Relaxed surfaces of HfInPt6 (Fm-3m)

Miller indices refer to the conventional cell with roughly a = 8.0 Å. A slab's termination, or an adsorbate's site, needn't be the most stable one. Unless it was free, the lattice is the bulk crystal's, which may come from another functional.

A (111) slab (3 Hf, 3 In and 18 Pt atoms), relaxed in r2SCAN with the first 8 atoms held:
24
Lattice="5.6686 0 0 -2.8343 4.9091 0 0 0 26.5709" pbc="T T F"
Pt 0 1.636 12.128
In 2.834 1.636 12.128
Pt -1.417 4.091 12.128
Pt 1.417 4.091 12.128
Pt 1.417 0.818 14.443
Pt 4.251 0.818 14.443
Hf 0 3.273 14.443
Pt 2.834 3.273 14.443
In 0 3.273 7.299
Pt 1.404 0.811 7.578
Pt 4.265 0.811 7.578
Pt 2.834 3.288 7.578
Hf 0 0 9.755
Pt -1.407 2.461 9.833
Pt 1.407 2.461 9.833
Pt 0 4.897 9.833
In 0 0 16.785
Pt 2.834 0.002 16.75
Pt 1.419 2.453 16.75
Pt 4.25 2.453 16.75
Hf 2.834 1.636 19.024
Pt 0 1.617 19.063
Pt -1.434 4.1 19.063
Pt 1.434 4.1 19.063

A (110) slab (4 Hf, 4 In and 24 Pt atoms), relaxed in r2SCAN:
32
Lattice="5.6686 0 0 0 8.0166 0 0 0 26.3371" pbc="T T F"
Pt 1.427 2.061 7.72
Pt 4.242 2.061 7.72
In 2.834 7.894 8.737
Pt 0 4.07 8.925
Pt 0 0 9.043
Hf 2.834 3.943 9
Pt 1.431 6.018 10.232
Pt 4.238 6.018 10.232
Pt 1.429 1.997 10.399
Pt 4.239 1.997 10.399
Pt 2.834 4.038 11.745
In 0 4.053 11.734
Hf 0 7.979 11.747
Pt 2.834 7.996 11.738
Pt 1.405 2.005 13.165
Pt 4.264 2.005 13.165
Pt 1.429 6.013 13.172
Pt 4.239 6.013 13.172
Pt 0 0.03 14.592
In 2.834 0.044 14.603
Pt 0 3.987 14.599
Hf 2.834 3.971 14.59
Pt 1.405 6.005 15.938
Pt 4.264 6.005 15.938
Pt 1.403 2.009 16.105
Pt 4.265 2.009 16.105
Pt 2.834 4.008 17.294
Hf 0 7.952 17.338
Pt 2.834 0.062 17.412
In 0 3.886 17.601
Pt 1.407 6.069 18.617
Pt 4.261 6.069 18.617

A (331) slab (6 Hf, 6 In and 36 Pt atoms), relaxed in r2SCAN with the first 24 atoms held:
48
Lattice="5.6686 0 0 2.8343 12.3543 0 0 0 26.9543" pbc="T T F"
Hf 2.834 4.552 11.178
Pt 5.669 4.552 11.178
Pt 4.251 10.729 11.178
Pt 7.086 10.729 11.178
In 2.834 0.65 12.098
Pt 5.669 0.65 12.098
Pt 4.251 6.827 12.098
Pt 7.086 6.827 12.098
Pt 1.417 2.926 13.017
Pt 4.251 2.926 13.017
Pt 2.834 9.103 13.017
Hf 5.669 9.103 13.017
Pt 2.834 5.202 13.937
In 5.669 5.202 13.937
Pt 4.251 11.379 13.937
Pt 7.086 11.379 13.937
Pt 2.834 1.3 14.856
Hf 5.669 1.3 14.856
Pt 4.251 7.478 14.856
Pt 7.086 7.478 14.856
Pt 1.417 3.576 15.776
Pt 4.251 3.576 15.776
In 2.834 9.753 15.776
Pt 5.669 9.753 15.776
Pt 1.397 1.651 7.754
Pt 4.272 1.651 7.754
In 5.669 4.107 8.214
Pt 2.834 3.963 8.54
Hf 5.669 0.064 9.418
Pt 1.447 6.175 9.42
Pt 4.222 6.175 9.42
Pt 5.669 12.296 9.388
In 2.834 8.528 10.07
Pt 1.402 2.305 10.317
Pt 4.267 2.305 10.317
Pt 5.669 8.476 10.361
Hf 2.834 5.867 16.629
Pt 4.267 12.011 16.637
Pt 7.07 12.011 16.637
Pt 5.669 5.819 16.668
Pt 5.669 1.918 17.474
Pt 4.226 8.072 17.589
Pt 7.111 8.072 17.589
In 2.834 2.087 17.714
Hf 5.669 10.341 18.44
Pt 2.834 10.242 18.514
Pt 1.428 0.143 19.237
Pt 4.24 0.143 19.237

A (211) slab (7 Hf, 7 In and 42 Pt atoms), relaxed in r2SCAN with the first 24 atoms held:
56
Lattice="5.6686 0 0 0 13.8851 0 0 0 25.6364" pbc="T T F"
Pt 0 0 10.773
Hf 2.834 0 10.773
Pt 0 6.943 10.773
In 2.834 6.943 10.773
Pt 1.417 4.628 11.591
Pt 4.251 4.628 11.591
Pt 1.417 11.571 11.591
Pt 4.251 11.571 11.591
In 0 2.314 12.409
Pt 2.834 2.314 12.409
Hf 0 9.257 12.409
Pt 2.834 9.257 12.409
Pt 1.417 0 13.227
Pt 4.251 0 13.227
Pt 1.417 6.943 13.227
Pt 4.251 6.943 13.227
Pt 0 4.628 14.045
Hf 2.834 4.628 14.045
Pt 0 11.571 14.045
In 2.834 11.571 14.045
Pt 1.417 2.314 14.864
Pt 4.251 2.314 14.864
Pt 1.417 9.257 14.864
Pt 4.251 9.257 14.864
In 2.834 2.304 7.491
Pt 0 2.249 7.692
Pt 0 9.032 7.652
Hf 2.834 9.157 7.703
Pt 1.461 6.848 8.355
Pt 4.207 6.848 8.355
Pt 1.473 13.846 8.425
Pt 4.195 13.846 8.425
In 0 11.548 8.624
Pt 2.834 11.52 9.028
Hf 0 4.584 9.08
Pt 2.834 4.586 9.054
Pt 1.428 2.339 9.995
Pt 4.24 2.339 9.995
Pt 1.41 9.326 9.977
Pt 4.259 9.326 9.977
Pt 2.834 6.895 15.64
Pt 2.834 13.847 15.624
Hf 0 0.002 15.685
In 0 6.903 15.667
Pt 1.448 4.595 16.497
Pt 4.22 4.595 16.497
Pt 1.426 11.55 16.58
Pt 4.242 11.55 16.58
Pt 0 2.333 17.263
Pt 0 9.321 17.321
Hf 2.834 9.251 17.252
In 2.834 2.451 17.587
Pt 1.413 0.07 17.918
Pt 4.255 0.07 17.918
Pt 1.419 7.106 17.98
Pt 4.25 7.106 17.98
